Relaxed surfaces of C3V4Zn2 (P-3m1)

Miller indices refer to the conventional cell with roughly a = 2.9 Å, c = 13.2 Å. A slab's termination, or an adsorbate's site, needn't be the most stable one. Unless it was free, the lattice is the bulk crystal's, which may come from another functional.

A (0001) slab (C3V4Zn2), relaxed in r2SCAN:
9
Lattice="2.8959 0 0 -1.448 2.508 0 0 0 25.873" pbc="T T F"
Zn 1.448 0.836 7.332
V 0 0 9.428
C 0 1.672 10.471
V 1.448 0.836 11.699
C 0 0 12.937
V 0 1.672 14.174
C 1.448 0.836 15.402
V 0 0 16.445
Zn 0 1.672 18.541
